Relaxed structures from a DFT study of these cases, among others:
- the reaction 1/2 I2(g) → I(surface) on initially bare Al(111), after adsorbing 1.2 I per nm²
- the reaction I(g) → I(surface) on initially bare Al(111), after adsorbing 1.2 I per nm²
- the reaction HI(g) → I(surface) + 1/2 H2(g) on initially bare Al(111), after adsorbing 1.2 I per nm²
- the removal of one surface atom as Al(g) on initially bare Al(111), after adsorbing 1.2 I per nm²
- the removal of one surface atom as AlI(g) on initially bare Al(111), after adsorbing 1.2 I per nm²
- the removal of one surface atom as Al(g) on bare Al(111)
- the reaction 1/2 I2(g) → I(surface) on initially bare Al(111), after adsorbing 3.6 I per nm²
- the reaction I(g) → I(surface) on initially bare Al(111), after adsorbing 3.6 I per nm²

They can include metastable forms and reference structures, such as a clean host or a free molecule. Learned potentials proposed many of the starting structures, and made any amorphous part.

A coverage's candidates (Al60I), relaxed in r2SCAN+rVV10 with the first 24 atoms held:
61
Lattice="9.7696 0 0 -4.8848 8.4608 0 0 0 29" pbc="T T F"
Al 3.256 0 2
Al 8.141 0 2
Al 0.814 1.41 2
Al 5.699 1.41 2
Al -1.628 2.82 2
Al 3.256 2.82 2
Al 0.814 4.23 2
Al 5.699 4.23 2
Al -1.628 5.641 2
Al 3.256 5.641 2
Al -4.071 7.051 2
Al 0.814 7.051 2
Al 1.628 0 4.303
Al 6.513 0 4.303
Al -0.814 1.41 4.303
Al 4.071 1.41 4.303
Al 1.628 2.82 4.303
Al 6.513 2.82 4.303
Al -0.814 4.23 4.303
Al 4.071 4.23 4.303
Al -3.256 5.641 4.303
Al 1.628 5.641 4.303
Al -0.814 7.051 4.303
Al 4.071 7.051 4.303
Al 2.444 1.412 6.619
Al 7.328 1.407 6.613
Al -0.006 2.817 6.615
Al 4.876 2.816 6.62
Al 2.443 4.224 6.607
Al 7.323 4.229 6.625
Al -0.006 5.634 6.621
Al 4.885 5.644 6.612
Al -2.445 7.045 6.612
Al 2.449 7.05 6.617
Al -4.884 8.459 6.623
Al 0 8.457 6.615
Al 0.81 1.403 8.927
Al 5.702 1.4 8.929
Al 8.14 2.811 8.942
Al 0.82 4.213 8.931
Al 5.697 4.224 8.93
Al -1.629 5.633 8.942
Al 3.26 5.622 8.928
Al 0.811 7.045 8.916
Al 5.699 7.042 8.941
Al -1.633 8.447 8.926
Al 3.254 8.454 8.94
Al 3.245 2.83 8.975
Al 4.088 1.373 11.235
Al 1.596 5.689 11.223
Al 6.514 0.001 11.289
Al 8.946 1.405 11.296
Al 1.598 2.78 11.34
Al 6.512 2.81 11.287
Al -0.822 4.227 11.275
Al 4.113 4.232 11.337
Al -3.252 5.639 11.297
Al -0.82 7.045 11.288
Al 4.07 7.05 11.269
Al -3.253 8.449 11.282
I 2.644 3.832 13.819

A coverage's candidates (Al60I3), relaxed in r2SCAN+rVV10 with the first 24 atoms held:
63
Lattice="9.7696 0 0 -4.8848 8.4608 0 0 0 29" pbc="T T F"
Al 3.256 0 2
Al 8.141 0 2
Al 0.814 1.41 2
Al 5.699 1.41 2
Al -1.628 2.82 2
Al 3.256 2.82 2
Al 0.814 4.23 2
Al 5.699 4.23 2
Al -1.628 5.641 2
Al 3.256 5.641 2
Al -4.071 7.051 2
Al 0.814 7.051 2
Al 1.628 0 4.303
Al 6.513 0 4.303
Al -0.814 1.41 4.303
Al 4.071 1.41 4.303
Al 1.628 2.82 4.303
Al 6.513 2.82 4.303
Al -0.814 4.23 4.303
Al 4.071 4.23 4.303
Al -3.256 5.641 4.303
Al 1.628 5.641 4.303
Al -0.814 7.051 4.303
Al 4.071 7.051 4.303
Al 4.889 0.007 6.615
Al 2.438 1.412 6.591
Al 7.315 1.407 6.617
Al 0.004 2.828 6.615
Al 4.886 2.81 6.591
Al 2.431 4.226 6.618
Al 7.325 4.232 6.59
Al 0.003 5.632 6.591
Al 4.889 5.647 6.614
Al -2.454 7.047 6.617
Al 2.44 7.054 6.591
Al 4.886 8.453 6.591
Al 0.824 1.385 8.898
Al 3.26 2.792 8.896
Al 8.137 2.813 8.883
Al 5.71 4.206 8.893
Al -1.624 5.614 8.897
Al 3.252 5.631 8.885
Al 0.827 7.027 8.893
Al 3.262 8.435 8.902
Al -1.63 8.453 8.885
Al 5.691 1.416 8.98
Al 0.804 4.236 8.98
Al 5.69 7.057 8.969
Al 8.925 1.452 11.17
Al 1.649 2.775 11.203
Al 4.043 4.268 11.163
Al 6.531 5.596 11.199
Al -0.843 7.089 11.165
Al 1.645 8.413 11.205
Al 1.652 0.003 11.327
Al 4.048 1.389 11.343
Al 6.533 2.825 11.341
Al -0.837 4.207 11.341
Al 1.647 5.645 11.34
Al 4.046 7.023 11.328
I 5.235 2.177 13.82
I 0.34 4.998 13.819
I 5.145 7.96 13.797

A coverage's candidates (Al60I4), relaxed in r2SCAN+rVV10 with the first 24 atoms held:
64
Lattice="9.7696 0 0 -4.8848 8.4608 0 0 0 29" pbc="T T F"
Al 3.256 0 2
Al 8.141 0 2
Al 0.814 1.41 2
Al 5.699 1.41 2
Al -1.628 2.82 2
Al 3.256 2.82 2
Al 0.814 4.23 2
Al 5.699 4.23 2
Al -1.628 5.641 2
Al 3.256 5.641 2
Al -4.071 7.051 2
Al 0.814 7.051 2
Al 1.628 0 4.303
Al 6.513 0 4.303
Al -0.814 1.41 4.303
Al 4.071 1.41 4.303
Al 1.628 2.82 4.303
Al 6.513 2.82 4.303
Al -0.814 4.23 4.303
Al 4.071 4.23 4.303
Al -3.256 5.641 4.303
Al 1.628 5.641 4.303
Al -0.814 7.051 4.303
Al 4.071 7.051 4.303
Al 0 0 6.612
Al 4.887 0 6.59
Al 2.444 1.408 6.609
Al 7.325 1.412 6.601
Al -0.002 2.819 6.591
Al 4.882 2.818 6.61
Al -2.442 4.231 6.612
Al 2.445 4.23 6.59
Al 0.002 5.639 6.61
Al 4.883 5.643 6.601
Al -2.445 7.049 6.591
Al 2.44 7.049 6.61
Al 8.123 0.019 8.908
Al 0.826 1.423 8.918
Al 5.704 1.416 8.925
Al 3.231 2.811 8.91
Al 8.126 2.815 8.915
Al 0.823 4.203 8.904
Al 5.681 4.249 8.909
Al 3.261 5.647 8.924
Al -1.616 5.653 8.918
Al 0.789 7.042 8.91
Al 5.683 7.046 8.916
Al -1.619 8.433 8.905
Al 1.627 0.004 11.193
Al -0.77 1.421 11.242
Al 4.058 1.41 11.188
Al 6.49 2.864 11.236
Al -0.814 4.233 11.194
Al 1.616 5.641 11.188
Al -3.212 5.652 11.241
Al 4.048 7.094 11.236
Al 4.036 4.194 11.251
Al 1.595 8.424 11.252
Al 1.614 2.841 11.526
Al -0.828 7.071 11.523
I 7.234 1.425 13.663
I 4.797 5.661 13.664
I 1.7 2.637 14.122
I -0.748 6.867 14.119

A coverage's candidates (Al60I6), relaxed in r2SCAN+rVV10 with the first 24 atoms held:
66
Lattice="9.7696 0 0 -4.8848 8.4608 0 0 0 29" pbc="T T F"
Al 3.256 0 2
Al 8.141 0 2
Al 0.814 1.41 2
Al 5.699 1.41 2
Al -1.628 2.82 2
Al 3.256 2.82 2
Al 0.814 4.23 2
Al 5.699 4.23 2
Al -1.628 5.641 2
Al 3.256 5.641 2
Al -4.071 7.051 2
Al 0.814 7.051 2
Al 1.628 0 4.303
Al 6.513 0 4.303
Al -0.814 1.41 4.303
Al 4.071 1.41 4.303
Al 1.628 2.82 4.303
Al 6.513 2.82 4.303
Al -0.814 4.23 4.303
Al 4.071 4.23 4.303
Al -3.256 5.641 4.303
Al 1.628 5.641 4.303
Al -0.814 7.051 4.303
Al 4.071 7.051 4.303
Al 9.752 0.007 6.612
Al 2.439 1.417 6.619
Al 7.325 1.416 6.614
Al -0.013 2.824 6.605
Al 4.896 2.805 6.617
Al -2.432 4.22 6.603
Al 2.447 4.229 6.583
Al 4.891 5.639 6.612
Al 0.013 5.658 6.607
Al -2.442 7.056 6.58
Al 2.427 7.054 6.627
Al 0.008 8.452 6.63
Al 0.833 1.415 8.901
Al 3.25 2.844 8.932
Al 0.824 4.237 8.873
Al 5.689 4.246 8.891
Al -1.623 5.648 8.86
Al 3.25 5.638 8.905
Al -4.046 7.062 8.901
Al -1.627 8.46 8.915
Al 8.121 0.019 8.97
Al 5.714 1.404 8.995
Al 8.121 2.79 8.964
Al 0.824 7.072 9.059
Al -0.821 4.215 11.122
Al 4.024 1.487 11.209
Al 1.621 2.857 11.232
Al -3.214 5.648 11.186
Al 4.137 7.064 11.155
Al -0.725 1.382 11.277
Al 6.434 2.888 11.285
Al 1.644 5.626 11.288
Al -0.839 7.057 11.282
Al 4.059 4.308 11.442
Al -3.209 8.453 11.435
I 7.506 1.735 13.53
I 0.562 6.641 13.627
I 4.149 4.456 14.359
I -3.365 8.341 14.351
Al 5.488 6.277 15.738
I -2.286 5.095 16.64
I 3.8 7.281 17.268

A coverage's candidates (Al60I9), relaxed in r2SCAN+rVV10 with the first 24 atoms held:
69
Lattice="9.7696 0 0 -4.8848 8.4608 0 0 0 29" pbc="T T F"
Al 3.256 0 2
Al 8.141 0 2
Al 0.814 1.41 2
Al 5.699 1.41 2
Al -1.628 2.82 2
Al 3.256 2.82 2
Al 0.814 4.23 2
Al 5.699 4.23 2
Al -1.628 5.641 2
Al 3.256 5.641 2
Al -4.071 7.051 2
Al 0.814 7.051 2
Al 1.628 0 4.303
Al 6.513 0 4.303
Al -0.814 1.41 4.303
Al 4.071 1.41 4.303
Al 1.628 2.82 4.303
Al 6.513 2.82 4.303
Al -0.814 4.23 4.303
Al 4.071 4.23 4.303
Al -3.256 5.641 4.303
Al 1.628 5.641 4.303
Al -0.814 7.051 4.303
Al 4.071 7.051 4.303
Al 2.454 1.409 6.554
Al 7.336 1.383 6.583
Al 0.017 2.832 6.577
Al 4.901 2.803 6.589
Al 2.444 4.242 6.568
Al 7.324 4.234 6.582
Al -0.01 5.634 6.613
Al 4.88 5.65 6.61
Al -2.465 7.04 6.619
Al 2.451 7.048 6.606
Al 4.893 8.44 6.601
Al 0.011 8.451 6.597
Al 0.818 1.451 8.814
Al 8.136 2.824 8.842
Al 5.721 1.373 8.935
Al 3.238 2.816 8.852
Al 5.718 4.248 8.914
Al 0.81 4.256 8.927
Al -1.693 5.666 8.949
Al -1.635 8.459 8.9
Al 3.264 5.63 8.973
Al 0.824 7.017 8.975
Al 3.287 8.438 8.975
Al -4.071 7.085 9.061
Al -0.088 2.922 11.124
Al 4.757 2.966 11.117
Al 4.905 0.012 11.19
Al 7.35 1.415 11.174
Al 2.416 1.568 11.17
Al 0.026 0.176 11.314
Al -0.103 5.634 11.289
Al 7.243 4.192 11.357
Al -2.435 7.279 11.393
I 3.406 5.392 11.715
Al 5.649 1.587 13.197
I 6.507 4.577 14.037
I 0.458 6.065 14.023
Al -3.01 7.255 14.006
I 4.303 8.287 13.978
I 2.437 2.451 14.077
I 5.926 1.152 15.647
Al 1.428 4.259 15.697
I -2.432 7.591 16.433
I 3.341 5.36 16.845
I -0.416 3.248 16.997
